Relaxed structures from a DFT study of S at the Σ5 (001) twist grain boundary in bcc Mo

They can include metastable forms and reference structures, such as a clean host or a free molecule. Learned potentials proposed many of the starting structures, and made any amorphous part.

A periodic cell (163 Mo and 1 S atoms), relaxed in r2SCAN with the first 32 atoms held:
164
Lattice="9.9636 0 0 0 9.9636 0 -1.9842 1.9842 26.1971" pbc="T T T"
Mo 8.542 0.077 0
Mo 5.398 1.915 0
Mo 3.56 5.059 0
Mo 0.416 6.897 0
Mo 2.547 2.244 0.391
Mo 6.412 4.729 0.389
Mo 7.529 7.226 0.391
Mo 1.431 9.711 0.389
Mo 3.637 0.346 1.726
Mo 0.344 1.646 1.73
Mo 8.619 5.328 1.726
Mo 5.326 6.629 1.73
Mo 7.367 2.426 1.924
Mo 4.48 3.487 1.946
Mo 1.596 4.55 1.923
Mo 2.384 7.408 1.924
Mo 9.462 8.469 1.946
Mo 6.578 9.532 1.923
Mo 4.986 2.981 24.251
Mo 1.066 5.079 24.274
Mo 3.925 5.868 24.273
Mo 0.004 7.963 24.251
Mo 6.049 10.062 24.274
Mo -1.057 10.85 24.273
Mo 1.845 2.138 24.471
Mo -1.837 3.827 24.467
Mo 6.827 7.12 24.471
Mo 3.145 8.81 24.467
Mo 6.228 4.914 25.808
Mo -1.239 6.03 25.807
Mo 1.246 9.896 25.808
Mo 3.743 11.012 25.807
Mo 8.484 0.487 3.423
Mo 5.454 1.49 3.413
Mo 2.48 2.445 3.401
Mo 9.461 3.479 3.411
Mo 6.476 4.515 3.401
Mo 3.503 5.469 3.421
Mo 0.472 6.473 3.417
Mo 7.462 7.428 3.401
Mo 4.477 8.461 3.415
Mo 1.494 9.496 3.397
Mo 3.48 0.473 4.948
Mo 8.466 5.457 4.949
Mo 5.471 6.471 4.949
Mo 0.488 1.491 4.951
Mo 7.462 2.478 4.988
Mo 4.476 3.47 5.003
Mo 1.494 4.468 4.995
Mo 2.482 7.457 4.991
Mo 9.459 8.453 5.003
Mo 6.473 9.45 4.997
Mo 9.457 3.464 6.55
Mo 1.481 9.446 6.541
Mo 5.469 1.474 6.552
Mo 2.481 2.467 6.557
Mo 6.464 4.471 6.551
Mo 3.479 5.455 6.563
Mo 0.485 6.455 6.566
Mo 7.464 7.453 6.555
Mo 4.476 8.446 6.556
Mo 8.463 10.435 6.566
Mo 0.477 1.466 8.114
Mo 7.467 2.47 8.112
Mo 8.461 5.46 8.11
Mo 5.468 6.445 8.113
Mo 2.48 7.44 8.121
Mo 3.471 10.426 8.097
Mo 4.475 3.452 8.151
Mo 1.483 4.468 8.15
Mo -0.511 8.435 8.156
Mo 6.462 9.446 8.156
Mo 5.475 1.476 9.68
Mo 2.48 2.489 9.673
Mo -0.491 3.455 9.688
Mo 6.443 4.462 9.694
Mo 3.475 5.404 9.713
Mo 0.489 6.44 9.722
Mo 7.457 7.482 9.704
Mo 4.486 8.434 9.702
Mo 1.451 9.435 9.675
Mo 8.449 10.4 9.705
Mo 0.514 1.476 11.223
Mo 7.551 2.539 11.163
Mo 8.362 5.407 11.176
Mo 5.428 6.409 11.204
Mo 2.571 7.467 11.177
Mo 3.362 10.369 11.155
Mo 4.565 3.263 11.396
Mo 1.384 4.51 11.368
Mo -0.379 8.319 11.376
Mo 6.306 9.606 11.377
S 2.381 2.511 12.541
Mo 7.369 7.711 12.7
Mo 8.523 10.238 12.707
Mo 3.499 5.134 12.792
Mo -0.554 3.211 13.048
Mo 1.526 9.704 13.018
Mo 6.451 4.843 13.08
Mo 4.516 8.044 13.103
Mo 6.721 2.051 13.477
Mo -0.756 5.976 13.481
Mo 1.742 7.016 13.495
Mo 4.2 10.955 13.484
Mo -0.134 8.167 14.82
Mo 6.118 9.833 14.798
Mo 2.004 2.012 14.891
Mo 4.935 3.136 14.921
Mo 1.083 4.923 14.907
Mo 4.066 6.107 15.012
Mo 6.931 6.904 15.038
Mo 3.027 8.998 15.044
Mo -0.91 11.092 14.994
Mo 7.979 4.017 15.055
Mo 6.956 2.005 16.495
Mo 0.032 3.03 16.471
Mo 3.007 4.009 16.451
Mo 5.995 4.989 16.53
Mo -0.944 6.011 16.506
Mo 1.97 7.002 16.493
Mo 5 8.015 16.511
Mo 7.994 9 16.502
Mo 1.034 10.002 16.46
Mo 4.029 11.004 16.494
Mo 0.001 8.002 18.036
Mo 6.002 9.985 18.039
Mo 2.008 2.012 18.053
Mo 4.983 3.009 18.061
Mo 7.99 4.001 18.105
Mo 1.018 4.998 18.055
Mo 3.998 5.999 18.084
Mo 6.987 6.992 18.095
Mo 3 8.993 18.088
Mo -0.971 10.987 18.066
Mo 6.984 2.005 19.639
Mo 0.013 3.006 19.637
Mo 3 3.995 19.629
Mo -0.982 5.996 19.647
Mo 2.002 6.995 19.636
Mo 4.994 7.988 19.646
Mo 7.986 8.98 19.64
Mo 1.012 9.98 19.633
Mo 3.993 10.974 19.644
Mo 5.995 4.994 19.66
Mo 1.994 2.004 21.236
Mo 4.993 2.999 21.199
Mo 1.006 4.996 21.203
Mo 3.993 5.983 21.208
Mo 0.012 7.984 21.19
Mo 5.987 9.978 21.2
Mo -0.985 10.964 21.204
Mo 7.993 3.988 21.252
Mo 6.976 6.984 21.25
Mo 3.009 8.973 21.25
Mo 6.979 2.013 22.777
Mo 0.008 2.99 22.785
Mo 2.999 3.965 22.778
Mo 6.024 4.988 22.801
Mo -1.024 5.975 22.793
Mo 1.997 6.995 22.777
Mo 4.989 7.973 22.784
Mo 7.983 8.948 22.78
Mo 1.041 9.972 22.792
Mo 3.954 10.956 22.794

A slab (164 Mo and 1 S atoms), relaxed in r2SCAN with the first 32 atoms held:
165
Lattice="9.9636 0 0 0 9.9636 0 0 0 38.3" pbc="T T F"
Mo 6.091 0.108 15.738
Mo 8.925 0.887 15.743
Mo 5.013 2.987 15.703
Mo 1.109 5.09 15.738
Mo 3.943 5.869 15.743
Mo 0.031 7.969 15.703
Mo 1.841 2.189 15.95
Mo 8.189 3.787 15.952
Mo 6.823 7.171 15.95
Mo 3.207 8.769 15.952
Mo 3.747 1.057 17.239
Mo 6.282 4.921 17.241
Mo 8.729 6.039 17.239
Mo 1.3 9.903 17.241
Mo 6.525 2.136 17.725
Mo 3.495 3.86 17.706
Mo 1.543 7.118 17.725
Mo 8.477 8.842 17.706
Mo 9.441 1.721 18.032
Mo 0.591 4.265 18.031
Mo 4.458 6.703 18.032
Mo 5.572 9.247 18.031
Mo 1.653 2.368 19.405
Mo 8.374 3.621 19.4
Mo 6.635 7.35 19.405
Mo 3.392 8.603 19.4
Mo 7.506 0.505 19.589
Mo 4.61 1.551 19.585
Mo 5.417 4.436 19.588
Mo 2.524 5.487 19.589
Mo 9.592 6.533 19.585
Mo 0.435 9.418 19.588
S 3.981 0.946 5.064
Mo 5.941 0.198 6.467
Mo 8.844 0.825 6.513
Mo 2.218 2.101 6.471
Mo 4.944 2.805 6.497
Mo 8.11 4.17 6.514
Mo 0.93 4.72 6.489
Mo 4.002 6.135 6.54
Mo 6.947 6.804 6.525
Mo 0.163 8.052 6.527
Mo 3.08 9.103 6.494
Mo 7.019 1.984 7.936
Mo 0.013 2.959 7.926
Mo 3.027 4.008 7.933
Mo 6.003 4.987 7.93
Mo 9.012 5.995 7.923
Mo 2.019 6.975 7.916
Mo 5.007 7.97 7.915
Mo 8.009 8.94 7.915
Mo 1.025 9.961 7.912
Mo 4.021 1.002 8.049
Mo 8.995 0.981 9.543
Mo 5.027 3.011 9.548
Mo 8.009 3.985 9.541
Mo 1.028 4.985 9.523
Mo 6.027 9.955 9.541
Mo 2.008 2.006 9.552
Mo 4.014 5.981 9.553
Mo 7.008 6.966 9.561
Mo 0.039 7.969 9.551
Mo 3.016 8.96 9.561
Mo 1.033 0 11.098
Mo 4.018 1.004 11.118
Mo 7.011 1.996 11.096
Mo 0.029 2.982 11.089
Mo 3.023 3.986 11.095
Mo 6.013 4.984 11.098
Mo 8.998 5.98 11.1
Mo 2.024 6.976 11.089
Mo 5.017 7.969 11.092
Mo 8.011 8.962 11.083
Mo 6.012 0.012 12.672
Mo 9.003 0.987 12.673
Mo 2.015 1.997 12.722
Mo 5.013 2.989 12.669
Mo 8.015 3.982 12.717
Mo 1.029 4.991 12.666
Mo 4.022 5.97 12.677
Mo 6.999 6.978 12.722
Mo 0.034 7.974 12.668
Mo 3.034 8.962 12.722
Mo 7.006 2.012 14.227
Mo 0.032 2.99 14.222
Mo 3.024 3.965 14.227
Mo 2.025 6.994 14.228
Mo 5.017 7.973 14.22
Mo 8.009 8.947 14.226
Mo 1.072 0.007 14.255
Mo 3.979 0.988 14.264
Mo 6.054 4.992 14.256
Mo 8.961 5.969 14.256
Mo 2.522 0.504 21.051
Mo 9.501 1.537 21.054
Mo 6.526 2.494 21.066
Mo 3.499 3.496 21.064
Mo 0.528 4.455 21.055
Mo 7.504 5.486 21.051
Mo 4.519 6.518 21.055
Mo 1.544 7.476 21.066
Mo 8.481 8.478 21.064
Mo 5.51 9.437 21.054
Mo 1.528 2.488 22.621
Mo 8.499 3.503 22.622
Mo 6.51 7.47 22.621
Mo 3.518 8.485 22.622
Mo 7.503 0.505 22.658
Mo 4.517 1.502 22.658
Mo 5.509 4.49 22.658
Mo 2.521 5.487 22.658
Mo 9.499 6.484 22.658
Mo 0.527 9.472 22.658
Mo 2.521 0.503 24.197
Mo 9.496 1.506 24.197
Mo 6.511 2.498 24.196
Mo 3.518 3.491 24.203
Mo 0.531 4.49 24.196
Mo 7.503 5.485 24.197
Mo 4.514 6.488 24.197
Mo 1.529 7.48 24.196
Mo 8.499 8.473 24.203
Mo 5.513 9.472 24.196
Mo 7.502 0.508 25.804
Mo 4.522 1.503 25.803
Mo 1.528 2.497 25.782
Mo 8.497 3.492 25.796
Mo 5.511 4.489 25.802
Mo 2.52 5.49 25.804
Mo 9.504 6.485 25.803
Mo 6.51 7.479 25.782
Mo 3.515 8.474 25.796
Mo 0.529 9.471 25.803
Mo 2.521 0.495 27.344
Mo 9.487 1.502 27.342
Mo 6.509 2.498 27.317
Mo 3.529 3.493 27.345
Mo 0.53 4.501 27.341
Mo 7.503 5.477 27.345
Mo 4.505 6.484 27.342
Mo 1.527 7.48 27.317
Mo 8.511 8.475 27.345
Mo 5.512 9.483 27.341
Mo 1.526 2.497 28.9
Mo 6.508 7.478 28.9
Mo 7.484 0.514 28.982
Mo 4.525 1.522 28.984
Mo 8.492 3.476 28.983
Mo 5.531 4.482 28.982
Mo 2.502 5.496 28.982
Mo 9.506 6.504 28.984
Mo 3.51 8.457 28.983
Mo 0.549 9.463 28.982
Mo 6.509 2.5 30.324
Mo 1.528 7.482 30.324
Mo 2.535 0.636 30.422
Mo 9.626 1.488 30.421
Mo 3.388 3.509 30.424
Mo 0.515 4.362 30.42
Mo 7.517 5.617 30.422
Mo 4.644 6.47 30.421
Mo 8.37 8.491 30.424
Mo 5.497 9.344 30.42
Mo 1.526 2.501 31.806
Mo 6.507 7.482 31.806

A slab (164 Mo and 1 S atoms), relaxed in r2SCAN with the first 32 atoms held:
165
Lattice="9.9636 0 0 0 9.9636 0 0 0 38.3" pbc="T T F"
Mo 6.091 0.108 15.738
Mo 8.925 0.887 15.743
Mo 5.013 2.987 15.703
Mo 1.109 5.09 15.738
Mo 3.943 5.869 15.743
Mo 0.031 7.969 15.703
Mo 1.841 2.189 15.95
Mo 8.189 3.787 15.952
Mo 6.823 7.171 15.95
Mo 3.207 8.769 15.952
Mo 3.747 1.057 17.239
Mo 6.282 4.921 17.241
Mo 8.729 6.039 17.239
Mo 1.3 9.903 17.241
Mo 6.525 2.136 17.725
Mo 3.495 3.86 17.706
Mo 1.543 7.118 17.725
Mo 8.477 8.842 17.706
Mo 9.441 1.721 18.032
Mo 0.591 4.265 18.031
Mo 4.458 6.703 18.032
Mo 5.572 9.247 18.031
Mo 1.653 2.368 19.405
Mo 8.374 3.621 19.4
Mo 6.635 7.35 19.405
Mo 3.392 8.603 19.4
Mo 7.506 0.505 19.589
Mo 4.61 1.551 19.585
Mo 5.417 4.436 19.588
Mo 2.524 5.487 19.589
Mo 9.592 6.533 19.585
Mo 0.435 9.418 19.588
S 0.986 9.884 5.299
Mo 9.1 1.13 6.487
Mo 2.005 1.883 6.514
Mo 5.101 3.184 6.514
Mo 7.916 3.752 6.499
Mo 1.046 5.216 6.514
Mo 3.916 5.803 6.522
Mo 7.181 7.155 6.496
Mo 9.933 7.905 6.468
Mo 3.043 9.085 6.497
Mo 5.89 9.744 6.512
Mo 4.03 0.983 7.928
Mo 6.984 1.983 7.937
Mo 0.038 3.005 7.92
Mo 3.018 3.976 7.938
Mo 6.012 4.997 7.926
Mo 8.993 5.971 7.941
Mo 2.037 6.973 7.945
Mo 5.015 7.942 7.936
Mo 7.993 8.986 7.945
Mo 1.029 0.002 7.971
Mo 6.001 0 9.547
Mo 8.996 1.009 9.537
Mo 5.014 2.989 9.533
Mo 8.002 3.982 9.537
Mo 1.024 4.984 9.545
Mo 0.027 7.968 9.53
Mo 2.033 2 9.554
Mo 4.024 5.967 9.555
Mo 7.011 6.972 9.555
Mo 3.03 8.964 9.552
Mo 1.033 0.005 11.097
Mo 4.013 0.996 11.105
Mo 7.004 1.992 11.094
Mo 0.035 2.992 11.09
Mo 3.023 3.984 11.091
Mo 6.02 4.982 11.105
Mo 8.997 5.978 11.108
Mo 2.025 6.978 11.097
Mo 5.017 7.968 11.092
Mo 8.003 8.967 11.094
Mo 6.01 0.009 12.678
Mo 9.002 0.989 12.674
Mo 2.014 1.995 12.722
Mo 5.015 2.992 12.664
Mo 8.014 3.98 12.717
Mo 1.028 4.993 12.677
Mo 4.022 5.968 12.68
Mo 7 6.981 12.723
Mo 0.033 7.972 12.662
Mo 3.032 8.965 12.721
Mo 7.006 2.013 14.23
Mo 0.034 2.99 14.219
Mo 3.026 3.966 14.228
Mo 2.023 6.995 14.229
Mo 5.015 7.97 14.221
Mo 8.008 8.947 14.227
Mo 1.071 0.009 14.258
Mo 3.977 0.986 14.257
Mo 6.054 4.988 14.259
Mo 8.961 5.97 14.26
Mo 2.522 0.504 21.051
Mo 9.501 1.536 21.055
Mo 6.526 2.494 21.066
Mo 3.499 3.496 21.064
Mo 0.528 4.455 21.054
Mo 7.504 5.486 21.051
Mo 4.519 6.518 21.054
Mo 1.545 7.476 21.066
Mo 8.481 8.478 21.064
Mo 5.51 9.437 21.055
Mo 1.528 2.488 22.621
Mo 8.499 3.503 22.622
Mo 6.51 7.47 22.621
Mo 3.518 8.485 22.622
Mo 7.503 0.505 22.658
Mo 4.517 1.502 22.658
Mo 5.509 4.49 22.658
Mo 2.522 5.487 22.658
Mo 9.499 6.484 22.658
Mo 0.527 9.472 22.658
Mo 2.521 0.503 24.197
Mo 9.496 1.506 24.197
Mo 6.511 2.498 24.196
Mo 3.518 3.491 24.203
Mo 0.531 4.49 24.196
Mo 7.503 5.485 24.197
Mo 4.515 6.488 24.196
Mo 1.53 7.48 24.196
Mo 8.499 8.473 24.203
Mo 5.513 9.472 24.196
Mo 7.502 0.508 25.804
Mo 4.522 1.503 25.803
Mo 1.528 2.497 25.782
Mo 8.497 3.492 25.795
Mo 5.511 4.489 25.802
Mo 2.52 5.49 25.804
Mo 9.504 6.485 25.803
Mo 6.51 7.479 25.782
Mo 3.515 8.474 25.795
Mo 0.53 9.471 25.802
Mo 2.522 0.495 27.344
Mo 9.487 1.502 27.342
Mo 6.509 2.498 27.317
Mo 3.529 3.493 27.345
Mo 0.53 4.501 27.341
Mo 7.503 5.477 27.344
Mo 4.505 6.484 27.342
Mo 1.527 7.48 27.317
Mo 8.511 8.475 27.345
Mo 5.512 9.483 27.341
Mo 1.526 2.497 28.899
Mo 6.508 7.479 28.899
Mo 7.484 0.515 28.982
Mo 4.525 1.522 28.984
Mo 8.492 3.476 28.983
Mo 5.531 4.482 28.982
Mo 2.502 5.496 28.982
Mo 9.507 6.504 28.984
Mo 3.511 8.458 28.982
Mo 0.55 9.464 28.982
Mo 6.51 2.5 30.324
Mo 1.528 7.482 30.324
Mo 2.536 0.636 30.422
Mo 9.626 1.488 30.421
Mo 3.389 3.509 30.423
Mo 0.515 4.362 30.42
Mo 7.517 5.618 30.422
Mo 4.644 6.47 30.421
Mo 8.37 8.491 30.423
Mo 5.497 9.344 30.42
Mo 1.526 2.501 31.805
Mo 6.508 7.482 31.805

A slab (164 Mo and 1 S atoms), relaxed in r2SCAN with the first 32 atoms held:
165
Lattice="9.9636 0 0 0 9.9636 0 0 0 38.3" pbc="T T F"
Mo 6.091 0.108 15.738
Mo 8.925 0.887 15.743
Mo 5.013 2.987 15.703
Mo 1.109 5.09 15.738
Mo 3.943 5.869 15.743
Mo 0.031 7.969 15.703
Mo 1.841 2.189 15.95
Mo 8.189 3.787 15.952
Mo 6.823 7.171 15.95
Mo 3.207 8.769 15.952
Mo 3.747 1.057 17.239
Mo 6.282 4.921 17.241
Mo 8.729 6.039 17.239
Mo 1.3 9.903 17.241
Mo 6.525 2.136 17.725
Mo 3.495 3.86 17.706
Mo 1.543 7.118 17.725
Mo 8.477 8.842 17.706
Mo 9.441 1.721 18.032
Mo 0.591 4.265 18.031
Mo 4.458 6.703 18.032
Mo 5.572 9.247 18.031
Mo 1.653 2.368 19.405
Mo 8.374 3.621 19.4
Mo 6.635 7.35 19.405
Mo 3.392 8.603 19.4
Mo 7.506 0.505 19.589
Mo 4.61 1.551 19.585
Mo 5.417 4.436 19.588
Mo 2.524 5.487 19.589
Mo 9.592 6.533 19.585
Mo 0.435 9.418 19.588
Mo 8.78 1.11 6.5
Mo 2.245 1.885 6.504
Mo 4.792 3.099 6.501
Mo 8.227 3.881 6.504
Mo 0.806 5.091 6.5
Mo 4.242 5.868 6.5
Mo 6.786 7.078 6.504
Mo 0.256 7.859 6.501
Mo 2.803 9.075 6.504
Mo 6.232 9.85 6.5
Mo 1.017 0.008 7.944
Mo 4.032 0.988 7.944
Mo 6.993 1.999 7.941
Mo 0.048 2.98 7.94
Mo 3.008 3.991 7.943
Mo 6.025 4.974 7.945
Mo 8.987 5.985 7.946
Mo 2.041 6.968 7.943
Mo 5.001 7.979 7.94
Mo 8.019 8.96 7.941
Mo 6.013 0.001 9.537
Mo 8.999 0.994 9.538
Mo 2.028 1.992 9.55
Mo 5.012 2.988 9.534
Mo 8.007 3.983 9.549
Mo 1.025 4.986 9.537
Mo 4.023 5.973 9.538
Mo 7.005 6.976 9.549
Mo 0.037 7.971 9.534
Mo 3.021 8.967 9.55
Mo 4.015 0.996 11.11
Mo 7.005 1.995 11.098
Mo 0.034 2.988 11.098
Mo 3.024 3.982 11.099
Mo 6.017 4.98 11.109
Mo 8.995 5.979 11.109
Mo 2.025 6.977 11.099
Mo 5.015 7.971 11.098
Mo 8.008 8.964 11.098
Mo 1.034 9.962 11.11
Mo 6.013 0.007 12.674
Mo 9 0.988 12.675
Mo 2.017 1.996 12.721
Mo 5.014 2.99 12.665
Mo 8.016 3.981 12.72
Mo 1.026 4.992 12.673
Mo 4.023 5.967 12.673
Mo 6.996 6.978 12.721
Mo 0.035 7.969 12.665
Mo 3.031 8.963 12.721
Mo 7.006 2.013 14.229
Mo 0.033 2.988 14.222
Mo 3.026 3.965 14.229
Mo 2.024 6.994 14.23
Mo 5.016 7.972 14.222
Mo 8.007 8.947 14.229
Mo 1.073 0.007 14.261
Mo 3.976 0.988 14.26
Mo 6.051 4.991 14.26
Mo 8.961 5.968 14.259
Mo 2.524 0.503 21.05
Mo 9.502 1.537 21.055
Mo 6.527 2.493 21.066
Mo 3.5 3.495 21.064
Mo 0.528 4.454 21.054
Mo 7.505 5.484 21.051
Mo 4.519 6.517 21.053
Mo 1.545 7.474 21.066
Mo 8.482 8.478 21.062
Mo 5.511 9.435 21.053
Mo 1.528 2.487 22.621
Mo 8.5 3.501 22.623
Mo 6.511 7.468 22.619
Mo 3.518 8.483 22.62
Mo 7.504 0.504 22.657
Mo 4.519 1.502 22.655
Mo 5.511 4.489 22.659
Mo 2.522 5.485 22.657
Mo 9.499 6.481 22.659
Mo 0.528 9.47 22.655
Mo 2.521 0.501 24.196
Mo 9.497 1.506 24.199
Mo 6.514 2.497 24.2
Mo 3.52 3.488 24.203
Mo 0.532 4.487 24.197
Mo 7.505 5.482 24.203
Mo 4.516 6.484 24.194
Mo 1.53 7.477 24.194
Mo 8.501 8.472 24.198
Mo 5.513 9.47 24.194
Mo 7.502 0.506 25.802
Mo 4.52 1.505 25.799
Mo 1.527 2.496 25.787
Mo 8.497 3.492 25.806
Mo 5.514 4.488 25.806
Mo 2.522 5.487 25.803
Mo 9.504 6.482 25.807
Mo 6.512 7.477 25.778
Mo 3.516 8.472 25.793
Mo 0.527 9.466 25.799
Mo 2.522 0.488 27.344
Mo 6.504 2.492 27.333
Mo 3.532 3.487 27.345
Mo 0.546 4.505 27.347
Mo 4.507 6.48 27.334
Mo 1.534 7.481 27.312
Mo 8.509 8.472 27.33
Mo 5.509 9.475 27.334
Mo 9.497 1.493 27.351
Mo 7.501 5.48 27.367
Mo 1.532 2.495 28.906
Mo 8.508 3.474 28.942
Mo 6.498 7.49 28.889
Mo 7.485 0.495 28.966
Mo 4.497 1.503 28.971
Mo 5.531 4.492 28.98
Mo 2.512 5.509 28.974
Mo 9.493 6.509 28.983
Mo 3.518 8.451 28.99
Mo 0.547 9.457 28.976
Mo 1.529 7.464 30.319
Mo 2.526 0.614 30.437
Mo 9.6 1.516 30.441
Mo 6.579 2.489 30.36
Mo 3.413 3.453 30.424
Mo 0.549 4.376 30.439
Mo 4.651 6.485 30.407
Mo 8.393 8.475 30.409
Mo 5.507 9.391 30.405
Mo 7.531 5.567 30.523
S 8.44 3.536 31.625
Mo 1.615 2.474 31.823
Mo 6.538 7.474 31.794

A slab (163 Mo and 1 S atoms), relaxed in r2SCAN with the first 32 atoms held:
164
Lattice="9.9636 0 0 0 9.9636 0 0 0 38.3" pbc="T T F"
Mo 6.091 0.108 15.738
Mo 8.925 0.887 15.743
Mo 5.013 2.987 15.703
Mo 1.109 5.09 15.738
Mo 3.943 5.869 15.743
Mo 0.031 7.969 15.703
Mo 1.841 2.189 15.95
Mo 8.189 3.787 15.952
Mo 6.823 7.171 15.95
Mo 3.207 8.769 15.952
Mo 3.747 1.057 17.239
Mo 6.282 4.921 17.241
Mo 8.729 6.039 17.239
Mo 1.3 9.903 17.241
Mo 6.525 2.136 17.725
Mo 3.495 3.86 17.706
Mo 1.543 7.118 17.725
Mo 8.477 8.842 17.706
Mo 9.441 1.721 18.032
Mo 0.591 4.265 18.031
Mo 4.458 6.703 18.032
Mo 5.572 9.247 18.031
Mo 1.653 2.368 19.405
Mo 8.374 3.621 19.4
Mo 6.635 7.35 19.405
Mo 3.392 8.603 19.4
Mo 7.506 0.505 19.589
Mo 4.61 1.551 19.585
Mo 5.417 4.436 19.588
Mo 2.524 5.487 19.589
Mo 9.592 6.533 19.585
Mo 0.435 9.418 19.588
Mo 8.78 1.109 6.5
Mo 2.245 1.885 6.504
Mo 4.793 3.1 6.501
Mo 8.226 3.88 6.504
Mo 0.806 5.09 6.501
Mo 4.243 5.868 6.501
Mo 6.786 7.079 6.504
Mo 0.256 7.858 6.502
Mo 2.803 9.074 6.504
Mo 6.232 9.85 6.5
Mo 1.017 0.008 7.944
Mo 4.032 0.987 7.944
Mo 6.993 1.999 7.941
Mo 0.048 2.98 7.94
Mo 3.008 3.991 7.943
Mo 6.025 4.974 7.946
Mo 8.987 5.984 7.946
Mo 2.041 6.968 7.943
Mo 5.001 7.979 7.94
Mo 8.019 8.959 7.941
Mo 6.013 0.001 9.538
Mo 8.999 0.994 9.538
Mo 5.011 2.988 9.534
Mo 8.007 3.983 9.549
Mo 1.025 4.986 9.538
Mo 4.023 5.973 9.538
Mo 7.005 6.976 9.549
Mo 0.037 7.971 9.535
Mo 3.021 8.967 9.55
Mo 2.028 1.992 9.55
Mo 4.015 0.996 11.111
Mo 7.005 1.994 11.098
Mo 0.034 2.988 11.098
Mo 3.024 3.982 11.099
Mo 6.017 4.98 11.109
Mo 8.995 5.979 11.109
Mo 2.025 6.977 11.099
Mo 5.015 7.971 11.098
Mo 8.008 8.964 11.098
Mo 1.034 9.962 11.11
Mo 6.013 0.007 12.675
Mo 9 0.988 12.675
Mo 2.017 1.996 12.721
Mo 5.014 2.99 12.665
Mo 8.016 3.981 12.721
Mo 1.026 4.992 12.673
Mo 4.023 5.967 12.674
Mo 6.996 6.978 12.721
Mo 0.035 7.969 12.665
Mo 3.031 8.963 12.721
Mo 7.006 2.013 14.229
Mo 0.033 2.987 14.222
Mo 3.026 3.965 14.229
Mo 2.024 6.994 14.23
Mo 5.016 7.972 14.223
Mo 8.007 8.947 14.229
Mo 1.072 0.006 14.261
Mo 3.976 0.988 14.26
Mo 6.051 4.99 14.26
Mo 8.961 5.968 14.259
Mo 7.505 5.485 21.049
Mo 2.52 0.504 21.051
Mo 9.5 1.536 21.053
Mo 6.526 2.493 21.063
Mo 3.5 3.496 21.064
Mo 0.528 4.454 21.055
Mo 4.517 6.517 21.053
Mo 1.544 7.476 21.065
Mo 8.479 8.478 21.062
Mo 5.507 9.435 21.052
Mo 1.529 2.486 22.624
Mo 8.5 3.501 22.623
Mo 6.51 7.467 22.62
Mo 3.518 8.483 22.624
Mo 7.503 0.502 22.659
Mo 4.517 1.501 22.657
Mo 5.508 4.488 22.66
Mo 2.52 5.486 22.66
Mo 9.498 6.481 22.66
Mo 0.527 9.469 22.659
Mo 2.521 0.501 24.193
Mo 9.495 1.503 24.188
Mo 6.51 2.499 24.193
Mo 3.515 3.491 24.2
Mo 0.529 4.488 24.198
Mo 7.503 5.486 24.195
Mo 4.515 6.485 24.194
Mo 1.528 7.477 24.2
Mo 8.498 8.471 24.2
Mo 5.511 9.468 24.194
Mo 7.511 0.503 25.807
Mo 4.524 1.502 25.797
Mo 1.527 2.492 25.802
Mo 8.496 3.487 25.799
Mo 5.504 4.49 25.808
Mo 2.517 5.489 25.806
Mo 9.499 6.479 25.81
Mo 6.509 7.473 25.777
Mo 3.52 8.472 25.799
Mo 0.532 9.467 25.804
Mo 2.518 0.503 27.338
Mo 9.499 1.508 27.317
Mo 6.506 2.494 27.318
Mo 3.516 3.482 27.336
Mo 0.543 4.485 27.349
Mo 7.499 5.466 27.349
Mo 4.504 6.468 27.343
Mo 1.53 7.485 27.34
Mo 8.495 8.497 27.345
Mo 5.502 9.48 27.341
Mo 9.497 6.489 28.922
Mo 6.503 7.468 28.89
Mo 7.514 0.536 28.978
Mo 4.517 1.514 28.984
Mo 1.53 2.468 28.991
Mo 8.515 3.461 28.983
Mo 5.508 4.451 28.981
Mo 2.511 5.471 28.979
Mo 3.526 8.482 28.965
Mo 0.538 9.494 28.977
Mo 9.516 1.472 30.335
Mo 6.485 2.511 30.329
Mo 2.698 0.455 30.367
Mo 3.377 3.537 30.351
Mo 0.452 4.563 30.398
Mo 7.496 5.573 30.44
Mo 4.622 6.526 30.422
Mo 1.405 7.504 30.378
Mo 8.409 8.407 30.437
Mo 5.541 9.36 30.444
S 9.521 6.472 31.701
Mo 6.431 7.496 31.814
